Relaxed structures: Sr2AlTaO6

A uniaxial stress strained Sr2AlTaO6 along [110]. Positive strain is tensile. The atoms and the rest of the lattice relaxed, so that the only stress is the imposed one.

Sr2AlTaO6 (Fm-3m), relaxed in r2SCAN (VASP):
{"group": "Fm-3m", "cell": {"a": 7.794}, "sites": [["Al", "4a", 0, 0, 0], ["O", "24e", 0, 0, 0.2454], ["Sr", "8c", 0.25, 0.25, 0.25], ["Ta", "4b", 0, 0, 0.5]]}

Sr2AlTaO6 (Fm-3m), -2% uniaxial strain along [110], relaxed in r2SCAN (VASP):
{"group": "Immm", "cell": {"a": 5.401, "b": 5.53, "c": 7.845}, "sites": [["Al", "2a", 0, 0, 0], ["O", "4i", 0, 0, 0.2463], ["O", "8n", 0.2445, 0.2446, 0], ["Sr", "4j", 0, 0.5, 0.2515], ["Ta", "2c", 0, 0, 0.5]]}

Sr2AlTaO6 (Fm-3m), -2% uniaxial strain along [110], relaxed in PBEsol (GPAW):
{"group": "Immm", "cell": {"a": 5.396, "b": 5.529, "c": 7.833}, "sites": [["Al", "2a", 0, 0, 0], ["O", "4i", 0, 0, 0.2465], ["O", "8n", 0.2449, 0.245, 0], ["Sr", "4j", 0, 0.5, 0.2516], ["Ta", "2c", 0, 0, 0.5]]}

Sr2AlTaO6 (Fm-3m), -1% uniaxial strain along [110], relaxed in r2SCAN (VASP):
{"group": "Immm", "cell": {"a": 5.456, "b": 5.52, "c": 7.819}, "sites": [["Al", "2a", 0, 0, 0], ["O", "4i", 0, 0, 0.2458], ["O", "8n", 0.2449, 0.245, 0], ["Sr", "4j", 0, 0.5, 0.2507], ["Ta", "2c", 0, 0, 0.5]]}

Sr2AlTaO6 (Fm-3m), -1% uniaxial strain along [110], relaxed in PBEsol (GPAW):
{"group": "Immm", "cell": {"a": 5.451, "b": 5.517, "c": 7.809}, "sites": [["Al", "2a", 0, 0, 0], ["O", "4i", 0, 0, 0.2461], ["O", "8n", 0.2453, 0.2454, 0], ["Sr", "4j", 0, 0.5, 0.2508], ["Ta", "2c", 0, 0, 0.5]]}

Sr2AlTaO6 (Fm-3m), +1% uniaxial strain along [110], relaxed in r2SCAN (VASP):
{"group": "Immm", "cell": {"a": 5.504, "b": 5.567, "c": 7.77}, "sites": [["Al", "2a", 0, 0, 0], ["O", "4i", 0, 0, 0.2449], ["O", "8n", 0.2458, 0.2459, 0], ["Sr", "4j", 0, 0.5, 0.2507], ["Ta", "2c", 0, 0, 0.5]]}

Sr2AlTaO6 (Fm-3m), +1% uniaxial strain along [110], relaxed in PBEsol (GPAW):
{"group": "Immm", "cell": {"a": 5.496, "b": 5.561, "c": 7.766}, "sites": [["Al", "2a", 0, 0, 0], ["O", "4i", 0, 0, 0.2453], ["O", "8n", 0.246, 0.2462, 0], ["Sr", "4j", 0, 0.5, 0.2507], ["Ta", "2c", 0, 0, 0.5]]}

Sr2AlTaO6 (Fm-3m), +2% uniaxial strain along [110], relaxed in r2SCAN (VASP):
{"group": "Immm", "cell": {"a": 5.497, "b": 5.622, "c": 7.747}, "sites": [["Al", "2a", 0, 0, 0], ["O", "4i", 0, 0, 0.2445], ["O", "8n", 0.2461, 0.2465, 0], ["Sr", "4j", 0, 0.5, 0.2513], ["Ta", "2c", 0, 0, 0.5]]}

Sr2AlTaO6 (Fm-3m), +2% uniaxial strain along [110], relaxed in PBEsol (GPAW):
{"group": "Immm", "cell": {"a": 5.486, "b": 5.616, "c": 7.745}, "sites": [["Al", "2a", 0, 0, 0], ["O", "4i", 0, 0, 0.2449], ["O", "8n", 0.2463, 0.2467, 0], ["Sr", "4j", 0, 0.5, 0.2514], ["Ta", "2c", 0, 0, 0.5]]}

Sr2AlTaO6 (Fm-3m), +2% uniaxial strain along [110], other dimensions held, relaxed in r2SCAN (VASP):
{"group": "Immm", "cell": {"a": 5.512, "b": 5.622, "c": 7.794}, "sites": [["Al", "2a", 0, 0, 0], ["O", "4i", 0, 0, 0.2451], ["O", "8n", 0.2462, 0.2465, 0], ["Sr", "4j", 0, 0.5, 0.2512], ["Ta", "2c", 0, 0, 0.5]]}

Sr2AlTaO6 (Fm-3m), +2% uniaxial strain along [110], other dimensions held, relaxed in PBEsol (GPAW):
{"group": "Immm", "cell": {"a": 5.506, "b": 5.616, "c": 7.787}, "sites": [["Al", "2a", 0, 0, 0], ["O", "4i", 0, 0, 0.2454], ["O", "8n", 0.2465, 0.2468, 0], ["Sr", "4j", 0, 0.5, 0.2512], ["Ta", "2c", 0, 0, 0.5]]}
